Relaxed structures from a DFT study of an O vacancy holding one H in amorphous In-Ga-Zn oxide (In:Ga:Zn = 1:2:1)

They can include metastable forms and reference structures, such as a clean host or a free molecule. Learned potentials proposed many of the starting structures, and made any amorphous part.

A periodic cell (Ga36HIn18O98Zn18, charge +1), relaxed in r2SCAN:
171
Lattice="12.8074 0 0 0 12.8074 0 0 0 12.8074" pbc="T T T"
Zn 2.52 9.647 0.015
O 2.583 11.69 0.002
Ga 12.572 8.315 0.103
O 4.145 8.497 0.235
O 10.163 0.027 0.286
O 8.572 2.617 0.31
Ga 1.636 5.507 0.33
Zn 5.933 9.532 0.445
O 11.491 9.813 0.48
Ga 8.376 12.263 0.579
O 7.003 6.558 0.716
O 8.5 10.385 0.742
O 5.545 11.437 0.675
O 2.594 1.84 0.816
Ga 11.282 5.441 0.832
In 4.763 6.401 0.84
O 0.342 12.512 0.821
O 5.603 1.705 1.204
O 11.361 7.271 1.175
O 1.122 9.113 1.363
Zn 11.616 0.829 1.518
O 0.171 5.025 1.478
In 4.102 3.092 1.643
O 2.739 6.308 1.625
Ga 1.964 0.342 1.659
O 9.753 4.935 1.761
Ga 9.206 3.148 1.948
Zn 8.259 6.185 2.026
In 12.511 10.688 2.037
O 5.277 4.762 2.078
O 7.846 0.054 2.208
O 6.537 8.943 2.202
Ga 8.239 9.523 2.372
In 5.672 12.637 2.445
O 10.783 2.338 2.476
O 3.435 12.562 2.629
In 2.41 8.007 2.719
Ga 10.937 7.777 2.889
O 9.078 7.866 2.892
O 11.231 12.246 2.921
O 0.762 1.13 2.996
O 8.001 2.947 3.279
Zn 0.448 5.535 3.342
O 3.344 9.71 3.379
Zn 9.352 12.507 3.386
O 3.229 2.835 3.539
O 11.57 9.369 3.493
O 4.563 7.128 3.617
Ga 5.584 5.505 3.703
O 0.952 11.372 3.669
O 8.986 10.541 3.762
O 7.431 5.763 3.861
In 5.287 9.101 3.901
Ga 2.771 11.383 3.9
Ga 1.478 2.518 3.976
O 6.17 11.049 4.016
Ga 11.374 2.919 4.136
O 0.191 3.802 4.14
O 11.677 6.557 4.054
O 5.763 1.047 4.241
Ga 12.537 12.704 4.201
O 1.655 6.791 4.393
Ga 7.448 1.681 4.531
Zn 8.288 4.237 4.741
Zn 8.194 7.296 4.78
O 8.866 0.604 5.044
O 10.216 4.116 5.003
Ga 10.717 10.045 4.992
O 11.813 1.391 5.093
Zn 3.405 6.251 5.111
In 4.034 1.755 5.219
O 4.708 4.819 5.155
O 6.972 8.673 5.231
Ga 7.738 10.438 5.18
O 3.585 12.303 5.337
Ga 10.851 5.749 5.515
O 1.889 1.86 5.649
O 11.656 11.549 5.628
Zn 5.271 11.525 5.729
O 7.181 3.051 5.856
O 1.511 9.418 5.967
O 9.588 6.964 6.056
In 0.461 7.573 6.064
O 4.586 9.562 6.11
O 9.277 9.851 6.169
O 11.674 8.949 6.366
O 6.979 11.431 6.532
In 10.484 0.601 6.552
O 12.281 5.767 6.646
O 3.876 7.141 6.83
Ga 0.124 10.515 6.774
O 1.212 12.036 6.784
Ga 0.944 1.042 7
In 5.66 4.336 6.994
O 6.8 6.146 6.955
Ga 2.994 8.861 6.974
O 4.515 2.538 7.072
In 5.978 8.093 7.076
Zn 3.044 11.779 7.149
Ga 9.791 8.441 7.252
O 9.639 2.281 7.647
Zn 7.694 2.381 7.59
O 12.136 1.055 7.833
O 1.888 4.786 7.868
O 1.614 7.577 7.97
Ga 7.8 12.003 8.01
O 9.601 12.199 8.045
Zn 3.029 3.253 8.156
Ga 0.123 4.98 8.153
O 8.008 8.085 8.241
Ga 3.06 6.222 8.302
O 3.042 10.148 8.328
O 4.615 12.245 8.257
O 1.951 1.62 8.437
Ga 7.965 6.07 8.414
O 7.296 4.065 8.537
O 4.448 4.946 8.648
O 9.791 5.695 8.648
Zn 10.146 3.788 8.697
O 0.092 10.207 8.674
O 7.406 0.87 8.813
O 5.29 8.778 8.911
O 10.383 8.725 8.972
Ga 4.975 10.607 9.112
Zn 9.428 1.046 9.208
O 12.112 3.6 9.25
O 6.979 11.041 9.423
In 3.542 0.786 9.517
Zn 12.644 1.518 9.59
O 12.516 6.095 9.61
Ga 1.719 10.525 9.568
Ga 11.53 9.924 9.95
In 8.104 9.324 10.014
O 3.08 6.727 10.115
O 3.455 2.846 10.223
In 1.126 7.538 10.226
O 2.091 12.181 10.178
O 7.679 5.881 10.344
In 10.505 6.936 10.256
Zn 6.589 0.041 10.401
O 9.21 3.148 10.418
Ga 7.6 4.01 10.377
O 10.64 0.961 10.646
In 4.492 4.599 10.778
Ga 12.298 4.626 10.826
O 9.866 10.629 10.793
In 4.47 8.235 10.856
O 1.943 9.322 10.936
O 4.484 10.45 10.888
O 11.99 8.417 11.009
O 12.374 11.403 11.047
O 4.841 0.446 11.114
O 0.638 1.344 11.31
O 6.282 3.332 11.441
O 9.06 7.914 11.468
O 6.599 8.737 11.48
Ga 10.765 12.131 11.511
O 5.3 6.338 11.58
O 0.991 4.359 11.723
In 2.139 2.675 11.825
O 10.952 5.375 11.797
Ga 7.253 6.992 11.782
Ga 1.033 12.368 11.765
Ga 9.979 2.278 11.883
O 7.574 0.42 12.009
Ga 4.338 11.821 12.152
O 0.949 7.012 12.293
Zn 9.819 9.393 12.502
H 11.275 2.798 12.602
Ga 6.806 2.018 12.698
O 3.382 4.397 12.731

A periodic cell (Ga36HIn18O98Zn18, charge +1), relaxed in HSE06:
171
Lattice="12.8074 0 0 0 12.8074 0 0 0 12.8074" pbc="T T T"
Zn 2.516 9.639 0
Ga 12.574 8.319 0.1
O 4.148 8.482 0.21
O 8.579 2.6 0.312
Ga 1.629 5.524 0.333
O 10.159 12.777 0.303
Zn 5.911 9.523 0.456
O 11.502 9.812 0.482
Ga 8.37 12.243 0.582
O 6.99 6.546 0.706
O 8.493 10.366 0.741
O 5.526 11.431 0.68
O 2.598 1.846 0.831
Ga 11.279 5.453 0.822
In 4.753 6.381 0.816
O 0.348 12.514 0.827
O 5.605 1.713 1.21
O 11.351 7.28 1.167
O 1.125 9.105 1.37
Zn 11.595 0.81 1.508
O 0.167 5.053 1.477
O 2.743 6.333 1.608
Ga 1.965 0.343 1.661
In 4.109 3.089 1.656
O 9.745 4.934 1.731
Ga 9.219 3.147 1.941
Zn 8.246 6.182 2.025
In 12.512 10.683 2.036
O 5.249 4.777 2.092
O 7.833 0.029 2.206
O 6.529 8.938 2.21
Ga 8.227 9.522 2.374
In 5.669 12.633 2.443
O 10.796 2.346 2.468
O 3.436 12.542 2.617
In 2.406 8.007 2.725
Ga 10.928 7.781 2.878
O 9.071 7.866 2.885
O 11.232 12.239 2.922
O 0.781 1.118 3.011
O 8.017 2.939 3.272
Zn 0.437 5.533 3.354
O 3.343 9.697 3.391
Zn 9.342 12.493 3.395
O 3.244 2.818 3.547
O 11.55 9.373 3.482
O 4.558 7.136 3.642
Ga 5.578 5.518 3.711
O 0.953 11.366 3.659
O 8.969 10.534 3.763
O 7.426 5.762 3.865
In 5.284 9.098 3.904
Ga 2.773 11.376 3.892
Ga 1.494 2.506 3.984
O 11.659 6.554 4.035
O 6.163 11.033 4.012
Ga 11.387 2.917 4.128
O 0.207 3.788 4.128
O 5.768 1.043 4.238
Ga 12.538 12.697 4.189
O 1.65 6.808 4.394
Ga 7.449 1.686 4.528
Zn 8.296 4.228 4.732
Zn 8.197 7.303 4.77
O 8.875 0.623 5.039
O 10.233 4.123 4.986
Ga 10.732 10.04 4.998
O 11.816 1.386 5.08
Zn 3.409 6.27 5.128
In 4.046 1.748 5.222
O 4.719 4.841 5.171
O 6.961 8.666 5.241
Ga 7.737 10.422 5.183
O 3.589 12.294 5.33
Ga 10.857 5.757 5.506
O 11.667 11.546 5.624
O 1.905 1.854 5.654
Zn 5.278 11.508 5.72
O 7.183 3.051 5.852
O 1.518 9.424 5.985
O 9.586 6.955 6.057
In 0.471 7.585 6.074
O 4.582 9.558 6.128
O 9.284 9.827 6.152
O 11.687 8.948 6.354
In 10.493 0.622 6.542
O 6.992 11.435 6.522
O 12.287 5.78 6.636
Ga 0.127 10.519 6.774
O 1.216 12.037 6.803
O 3.874 7.145 6.856
Ga 0.953 1.039 6.992
In 5.654 4.344 7.006
O 6.775 6.156 7
Ga 2.99 8.857 6.996
O 4.51 2.558 7.056
In 5.972 8.098 7.084
Zn 3.048 11.752 7.136
Ga 9.79 8.432 7.253
O 9.652 2.291 7.649
Zn 7.709 2.39 7.589
O 12.146 1.079 7.819
O 1.895 4.797 7.88
O 1.603 7.574 7.962
Ga 7.802 12.002 8.004
O 9.602 12.207 8.006
Ga 0.135 5.013 8.149
Zn 3.035 3.258 8.169
Ga 3.064 6.224 8.321
O 8.016 8.092 8.251
O 3.033 10.139 8.347
O 4.595 12.242 8.271
O 1.943 1.627 8.445
Ga 7.962 6.083 8.431
O 7.286 4.061 8.536
Zn 10.162 3.795 8.713
O 4.435 4.927 8.68
O 9.783 5.704 8.667
O 0.078 10.222 8.67
O 7.421 0.863 8.806
O 5.306 8.793 8.91
O 10.405 8.712 8.956
Ga 4.963 10.609 9.121
Zn 9.453 1.03 9.182
O 12.135 3.632 9.248
O 6.988 11.038 9.416
In 3.524 0.773 9.531
Zn 12.738 1.56 9.554
O 12.532 6.116 9.61
Ga 1.699 10.54 9.566
Ga 11.526 9.922 9.948
In 8.089 9.319 10.015
O 3.079 6.801 10.098
In 1.126 7.564 10.226
O 2.071 12.191 10.174
O 3.449 2.821 10.252
O 7.655 5.876 10.343
In 10.511 6.948 10.252
Zn 6.598 0.045 10.396
O 9.221 3.188 10.423
Ga 7.601 4.011 10.368
O 10.584 0.957 10.672
In 4.52 4.547 10.797
Ga 12.325 4.655 10.822
In 4.504 8.222 10.85
O 9.861 10.62 10.78
O 1.86 9.36 10.95
O 4.469 10.43 10.891
O 11.972 8.418 11.011
O 12.358 11.417 11.043
O 4.839 0.416 11.097
O 0.651 1.352 11.309
O 6.299 3.312 11.436
O 9.053 7.913 11.448
O 6.6 8.721 11.475
Ga 10.748 12.128 11.507
O 5.286 6.309 11.572
O 0.999 4.362 11.738
O 10.972 5.388 11.787
Ga 7.256 6.985 11.782
Ga 1.02 12.369 11.768
Ga 9.975 2.302 11.868
In 2.135 2.68 11.853
O 7.555 0.403 12.027
Ga 4.331 11.81 12.149
O 0.944 7.017 12.282
Zn 9.826 9.396 12.493
H 11.277 2.796 12.605
Ga 6.815 2.006 12.709
O 3.393 4.389 12.739
O 2.577 11.693 12.795

A periodic cell (Ga36In18O99Zn18), relaxed in r2SCAN:
171
Lattice="12.8074 0 0 0 12.8074 0 0 0 12.8074" pbc="T T T"
Ga 12.549 8.332 0.144
O 10.095 0.153 0.164
O 4.144 8.495 0.234
O 8.508 2.627 0.346
Ga 1.594 5.501 0.343
Zn 5.945 9.512 0.422
O 11.444 9.832 0.496
Ga 8.34 12.268 0.545
O 6.987 6.579 0.719
O 8.527 10.406 0.725
O 5.572 11.433 0.66
O 0.35 12.563 0.747
O 2.599 1.849 0.759
In 4.732 6.399 0.828
Ga 11.248 5.439 0.879
O 5.565 1.693 1.204
O 11.37 7.279 1.232
Zn 11.747 1.121 1.365
O 1.1 9.168 1.374
O 0.152 5.035 1.514
Ga 1.964 0.36 1.616
In 4.081 3.105 1.62
O 2.719 6.297 1.651
O 9.723 4.974 1.828
Ga 9.176 3.187 1.955
Zn 8.244 6.239 2.034
In 12.474 10.763 2
O 5.279 4.759 2.052
O 7.833 0.056 2.178
O 6.562 8.972 2.189
Ga 8.261 9.562 2.369
In 5.664 12.634 2.44
O 10.708 2.35 2.54
O 3.418 12.586 2.619
In 2.377 8.018 2.714
O 11.233 12.356 2.794
O 0.717 1.208 2.89
Ga 10.949 7.794 2.94
O 9.087 7.903 2.915
O 7.949 2.984 3.275
Zn 9.383 12.576 3.33
Zn 0.438 5.558 3.368
O 3.331 9.72 3.366
O 3.204 2.855 3.511
O 11.568 9.414 3.487
O 4.572 7.134 3.58
O 0.938 11.449 3.621
Ga 5.592 5.511 3.672
O 8.992 10.595 3.755
Ga 1.449 2.544 3.933
O 7.428 5.792 3.863
In 5.286 9.1 3.877
Ga 2.753 11.394 3.884
O 6.153 11.051 4.003
O 11.683 6.583 4.129
Ga 12.497 12.763 4.119
O 5.752 1.053 4.223
Ga 11.343 2.953 4.157
O 0.168 3.822 4.156
O 1.655 6.796 4.404
Ga 7.433 1.699 4.518
Zn 8.277 4.259 4.741
Zn 8.214 7.306 4.798
O 8.865 0.628 5.008
O 10.194 4.134 5.038
Ga 10.71 10.062 4.991
O 11.807 1.408 5.073
O 4.713 4.821 5.115
Zn 3.414 6.255 5.079
In 4.006 1.742 5.182
O 6.971 8.676 5.216
Ga 7.735 10.444 5.159
O 3.576 12.288 5.33
O 1.859 1.793 5.564
Ga 10.87 5.734 5.595
O 11.649 11.57 5.586
Zn 5.25 11.487 5.73
O 7.181 3.054 5.854
O 1.495 9.387 5.941
O 9.594 6.958 6.084
In 0.45 7.522 6.126
O 4.586 9.534 6.082
O 9.266 9.831 6.154
O 11.668 8.952 6.373
In 10.479 0.603 6.525
O 6.971 11.432 6.507
O 12.299 5.691 6.72
O 3.9 7.108 6.803
Ga 0.126 10.492 6.751
O 1.203 12.006 6.791
O 6.819 6.118 6.942
Ga 2.991 8.834 6.946
Ga 0.949 1.019 6.964
O 4.498 2.552 7.012
In 5.655 4.329 6.959
In 5.976 8.061 7.062
Zn 3.04 11.796 7.164
Ga 9.796 8.438 7.264
O 9.635 2.272 7.644
Zn 7.69 2.376 7.584
O 12.144 1.092 7.786
O 1.679 7.586 7.944
O 1.83 4.749 7.981
Ga 7.798 11.974 7.991
O 9.597 12.181 7.997
Zn 3.029 3.242 8.142
O 7.997 8.06 8.229
O 2.04 1.555 8.339
Ga 3.032 6.197 8.281
O 3.062 10.134 8.288
O 4.631 12.232 8.262
Ga 0.067 4.954 8.355
Ga 7.962 6.037 8.424
O 7.267 4.033 8.547
O 4.443 4.94 8.6
O 9.767 5.636 8.666
O 0.094 10.167 8.666
O 7.393 0.842 8.784
Zn 10.131 3.741 8.767
O 5.28 8.75 8.899
O 10.36 8.702 8.996
Ga 4.984 10.583 9.096
Zn 9.402 1.02 9.183
O 12.034 3.566 9.442
O 6.998 11.011 9.409
In 3.524 0.759 9.538
O 12.458 6.238 9.547
Ga 1.736 10.439 9.539
Zn 12.536 1.478 9.584
In 8.136 9.283 9.998
Ga 11.546 9.869 9.951
O 3.089 6.645 10.121
O 3.467 2.848 10.197
O 2.123 12.091 10.154
In 10.578 6.844 10.287
In 1.12 7.421 10.309
Zn 6.572 0.03 10.371
Ga 7.581 3.964 10.386
O 7.655 5.837 10.35
O 9.145 3.008 10.455
O 10.685 0.874 10.552
In 4.46 4.641 10.735
In 4.444 8.226 10.842
O 9.878 10.603 10.791
O 2.034 9.225 10.886
O 4.519 10.436 10.879
O 4.839 0.433 11.117
O 11.995 8.424 11.072
O 12.407 11.356 11.057
O 0.754 1.32 11.182
Ga 12.02 3.982 11.322
O 6.235 3.339 11.449
O 9.073 7.862 11.455
O 6.616 8.726 11.465
Ga 10.796 12.083 11.493
O 5.298 6.348 11.576
O 0.946 4.409 11.688
Ga 1.069 12.357 11.721
In 2.133 2.738 11.788
Ga 7.253 6.974 11.776
Ga 9.835 2.004 11.933
O 10.958 5.401 11.856
O 7.569 0.46 11.97
Ga 4.346 11.796 12.145
O 1.008 7.08 12.389
Zn 9.806 9.347 12.481
O 11.384 2.756 12.586
Ga 6.759 2.036 12.702
O 3.369 4.43 12.717
Zn 2.497 9.614 12.803
O 2.595 11.66 12.796

A periodic cell (Ga36HIn18O98Zn18, net moment 1 μB), relaxed in r2SCAN:
171
Lattice="12.8074 0 0 0 12.8074 0 0 0 12.8074" pbc="T T T"
Zn 2.439 9.737 0.037
Ga 12.591 8.244 0.132
O 8.557 2.608 0.294
O 7.781 5.891 0.337
O 3.914 8.433 0.29
O 10.168 12.736 0.295
O 11.4 9.671 0.522
In 3.747 6.197 0.595
Zn 5.766 9.425 0.595
Ga 8.38 12.23 0.555
Ga 0.194 2.993 0.674
O 8.461 10.366 0.723
O 5.468 11.366 0.686
O 2.141 2.13 0.844
O 0.316 12.481 0.789
Ga 10.992 5.457 0.95
O 5.512 1.74 1.125
O 1.088 9.136 1.348
O 11.619 7.149 1.373
Zn 11.551 0.829 1.476
O 12.523 4.558 1.506
Ga 1.88 0.403 1.607
In 4.023 3.134 1.599
Ga 9.114 3.15 1.954
O 4.941 4.988 1.958
O 2.167 6.253 1.954
In 12.457 10.681 1.986
O 9.671 4.912 2.066
Zn 8.167 6.315 2.064
O 7.827 0.102 2.156
O 6.559 8.791 2.238
In 5.679 12.671 2.345
Ga 8.258 9.481 2.352
O 3.427 12.733 2.526
O 10.619 2.249 2.552
O 9.147 7.885 2.795
In 2.355 8.074 2.868
O 11.215 12.247 2.903
O 0.737 1.182 2.991
Ga 10.977 7.774 2.975
Zn 0.612 5.542 3.063
O 7.825 2.967 3.214
O 3.364 9.83 3.269
Zn 9.325 12.52 3.362
O 3.184 2.854 3.51
O 11.611 9.397 3.517
Ga 5.423 5.641 3.575
O 0.979 11.442 3.593
O 4.436 7.247 3.734
O 8.979 10.551 3.736
O 7.283 5.825 3.813
Ga 2.801 11.499 3.79
In 5.253 9.172 3.945
O 6.213 11.063 3.892
Ga 1.429 2.546 4.029
Ga 11.357 2.979 4.092
O 0.189 3.875 4.107
O 11.794 6.572 4.125
Ga 12.528 12.741 4.151
O 5.797 1.013 4.298
Ga 7.487 1.729 4.539
O 1.678 6.826 4.542
Zn 8.265 4.297 4.596
O 8.873 0.625 5.03
O 11.817 1.44 5.049
O 10.176 4.136 4.99
Ga 10.761 10.086 4.997
O 4.708 4.838 5.095
In 3.999 1.841 5.179
Zn 3.372 6.233 5.2
Zn 7.938 7.05 5.168
Ga 7.775 10.39 5.176
O 3.671 12.379 5.211
O 6.934 8.689 5.26
Zn 5.564 12.095 5.418
Ga 10.905 5.726 5.526
O 11.753 11.583 5.616
O 1.878 1.815 5.654
O 7.225 3.102 5.83
O 1.5 9.391 5.931
O 9.629 6.966 6.045
In 0.387 7.544 6.034
O 4.474 9.612 6.134
O 9.31 9.883 6.161
O 11.686 8.997 6.348
In 10.559 0.621 6.537
O 6.981 11.44 6.48
O 12.233 5.804 6.785
O 6.851 6.224 6.829
Ga 0.197 10.524 6.766
In 5.7 4.376 6.93
O 3.943 7.148 6.901
Zn 3.357 11.434 6.891
O 1.469 11.903 6.885
Ga 1.048 0.878 7.031
O 4.535 2.581 7.02
Ga 2.918 8.787 6.976
In 5.911 8.18 7.09
Ga 9.859 8.458 7.23
O 9.719 2.272 7.65
Zn 7.803 2.433 7.56
O 12.229 0.782 7.843
O 1.965 4.839 7.88
O 1.613 7.582 7.935
Ga 7.815 12.002 7.974
O 9.616 12.188 7.98
Zn 3.04 3.275 8.082
Ga 0.178 4.95 8.246
O 8.065 8.11 8.168
O 4.678 12.187 8.194
O 1.969 1.656 8.426
O 7.329 4.106 8.448
Ga 7.965 6.127 8.368
Ga 3.118 6.236 8.354
O 3.15 9.998 8.408
O 4.581 5.048 8.645
Zn 10.315 3.81 8.701
O 9.74 5.687 8.721
O 0.141 10.18 8.666
O 7.448 0.887 8.761
O 12.188 3.479 8.904
O 10.563 8.636 8.895
O 5.563 8.801 9.043
Ga 4.999 10.6 9.128
Zn 9.514 0.999 9.151
In 3.607 0.746 9.365
O 6.999 11.081 9.422
Zn 12.772 1.706 9.487
Ga 1.768 10.584 9.498
O 12.665 6.05 9.751
Ga 11.523 9.927 9.924
O 3.658 2.841 10.024
In 7.824 9.217 9.995
O 3.085 6.872 10.099
In 1.124 7.737 10.095
O 2.182 12.197 10.136
O 7.353 5.952 10.204
In 10.538 6.933 10.239
Ga 7.68 4.106 10.295
Zn 6.62 0.111 10.356
O 9.285 3.3 10.392
O 10.584 1.007 10.686
In 4.763 4.57 10.711
O 9.894 10.663 10.73
In 4.465 8.24 10.938
O 4.516 10.426 10.904
O 11.995 8.441 11.019
O 1.898 9.45 10.96
O 12.389 11.424 11.029
O 4.839 0.444 11.057
O 0.764 1.339 11.233
O 6.397 3.266 11.303
O 8.989 7.973 11.289
Ga 10.771 12.146 11.476
In 2.341 2.69 11.574
Ga 0.035 5.471 11.562
O 6.514 8.651 11.678
Ga 1.057 12.375 11.69
Ga 9.945 2.374 11.823
O 5.184 6.329 11.794
O 0.677 3.85 11.867
O 11.021 5.572 11.913
Ga 7.177 6.894 11.851
O 7.518 0.4 12.028
Ga 4.347 11.828 12.11
O 0.952 6.933 12.185
Zn 9.767 9.414 12.387
O 3.583 4.186 12.52
Ga 6.805 2.037 12.664
H 11.187 2.775 12.705
O 2.592 11.802 12.785

A periodic cell (Ga36HIn18O98Zn18, net moment 1 μB), relaxed in HSE06:
171
Lattice="12.8074 0 0 0 12.8074 0 0 0 12.8074" pbc="T T T"
Zn 2.428 9.726 0.029
Ga 12.581 8.252 0.125
O 8.556 2.596 0.297
O 3.909 8.416 0.282
O 10.169 12.727 0.291
O 7.736 5.909 0.357
O 11.408 9.684 0.513
In 3.767 6.185 0.612
Zn 5.749 9.419 0.597
Ga 8.384 12.229 0.551
Ga 0.192 3.02 0.686
O 8.461 10.369 0.717
O 5.454 11.363 0.685
O 0.331 12.485 0.8
O 2.158 2.135 0.859
Ga 10.988 5.472 0.937
O 5.516 1.741 1.129
O 11.596 7.166 1.355
O 1.082 9.134 1.352
Zn 11.539 0.817 1.475
O 12.518 4.587 1.499
Ga 1.874 0.417 1.624
In 4.036 3.125 1.611
Ga 9.125 3.151 1.948
O 9.664 4.913 2.034
O 4.928 4.98 1.983
O 2.185 6.271 1.954
In 12.457 10.684 1.981
Zn 8.171 6.318 2.075
O 7.819 0.084 2.151
O 6.552 8.804 2.24
Ga 8.249 9.488 2.344
In 5.679 12.66 2.338
O 10.638 2.27 2.539
O 3.424 12.714 2.515
O 9.146 7.898 2.776
In 2.348 8.081 2.865
O 11.213 12.241 2.905
O 0.748 1.178 3.009
Ga 10.97 7.787 2.96
Zn 0.609 5.554 3.06
O 7.847 2.958 3.214
O 3.358 9.815 3.292
Zn 9.313 12.506 3.372
O 3.202 2.83 3.517
O 11.591 9.409 3.505
Ga 5.43 5.643 3.59
O 0.98 11.442 3.585
O 4.45 7.25 3.74
O 8.952 10.549 3.736
O 7.289 5.819 3.831
Ga 2.801 11.493 3.785
In 5.253 9.171 3.944
O 6.191 11.056 3.881
Ga 1.445 2.541 4.034
Ga 11.374 2.98 4.084
O 0.209 3.867 4.089
O 11.787 6.581 4.101
Ga 12.525 12.735 4.146
O 5.8 1.011 4.297
Ga 7.486 1.73 4.538
O 1.677 6.857 4.542
Zn 8.28 4.282 4.595
O 8.88 0.641 5.026
O 11.814 1.437 5.038
O 10.2 4.147 4.971
Ga 10.782 10.08 5.008
O 4.713 4.862 5.11
In 4.003 1.822 5.183
Zn 3.379 6.262 5.201
Zn 7.924 7.046 5.194
Ga 7.78 10.372 5.184
O 3.674 12.37 5.207
O 6.92 8.688 5.273
Zn 5.573 12.089 5.404
Ga 10.918 5.739 5.508
O 11.764 11.58 5.617
O 1.89 1.812 5.655
O 7.228 3.1 5.831
O 9.63 6.952 6.049
In 0.403 7.555 6.05
O 1.508 9.395 5.958
O 9.321 9.856 6.146
O 4.472 9.601 6.155
O 11.701 8.992 6.34
In 10.566 0.644 6.532
O 6.998 11.443 6.467
O 12.248 5.811 6.765
Ga 0.203 10.531 6.77
In 5.698 4.378 6.932
O 6.834 6.228 6.852
O 3.936 7.147 6.923
Zn 3.357 11.428 6.892
O 1.474 11.908 6.889
Ga 1.061 0.879 7.028
O 4.536 2.597 6.998
Ga 2.916 8.785 7.003
In 5.894 8.176 7.091
Ga 9.863 8.444 7.229
Zn 7.81 2.433 7.565
O 9.723 2.275 7.655
O 12.239 0.811 7.825
O 1.968 4.838 7.892
O 1.606 7.58 7.942
O 9.618 12.197 7.946
Ga 7.822 11.994 7.97
Zn 3.057 3.276 8.1
Ga 0.182 4.968 8.238
O 8.067 8.101 8.169
O 4.663 12.183 8.207
O 1.988 1.65 8.419
O 7.32 4.104 8.446
Ga 7.962 6.128 8.377
Ga 3.118 6.227 8.366
O 3.143 9.998 8.423
Zn 10.319 3.812 8.72
O 4.567 5.02 8.662
O 9.729 5.691 8.74
O 0.133 10.202 8.665
O 7.457 0.871 8.758
O 12.196 3.5 8.899
O 10.586 8.623 8.877
O 5.566 8.802 9.039
Zn 9.528 0.983 9.139
Ga 4.981 10.595 9.131
In 3.597 0.734 9.384
O 7.007 11.063 9.411
Zn 0.004 1.732 9.468
Ga 1.755 10.585 9.506
O 12.667 6.058 9.745
Ga 11.521 9.927 9.915
In 7.758 9.18 9.981
O 3.647 2.822 10.055
O 3.081 6.896 10.09
In 1.119 7.733 10.1
O 2.188 12.191 10.139
O 7.345 5.943 10.207
In 10.526 6.952 10.236
Ga 7.675 4.101 10.288
Zn 6.631 0.091 10.354
O 9.278 3.308 10.399
O 10.562 1.005 10.696
In 4.761 4.542 10.725
O 9.929 10.682 10.719
In 4.455 8.229 10.945
O 4.516 10.405 10.906
O 4.845 0.414 11.044
O 11.986 8.445 11.011
O 1.876 9.444 10.954
O 12.413 11.439 11.035
O 0.794 1.346 11.222
O 6.4 3.263 11.305
O 8.973 7.995 11.261
Ga 0.02 5.476 11.55
Ga 10.797 12.152 11.477
In 2.336 2.704 11.601
O 6.491 8.626 11.673
Ga 1.07 12.385 11.697
Ga 9.935 2.373 11.82
O 5.161 6.309 11.785
Ga 7.151 6.877 11.849
O 0.681 3.867 11.879
O 11.014 5.588 11.901
O 7.511 0.396 12.035
Ga 4.341 11.814 12.104
O 0.928 6.938 12.176
Zn 9.767 9.438 12.363
O 3.593 4.179 12.539
Ga 6.807 2.03 12.668
H 11.168 2.807 12.702
O 2.593 11.786 12.772
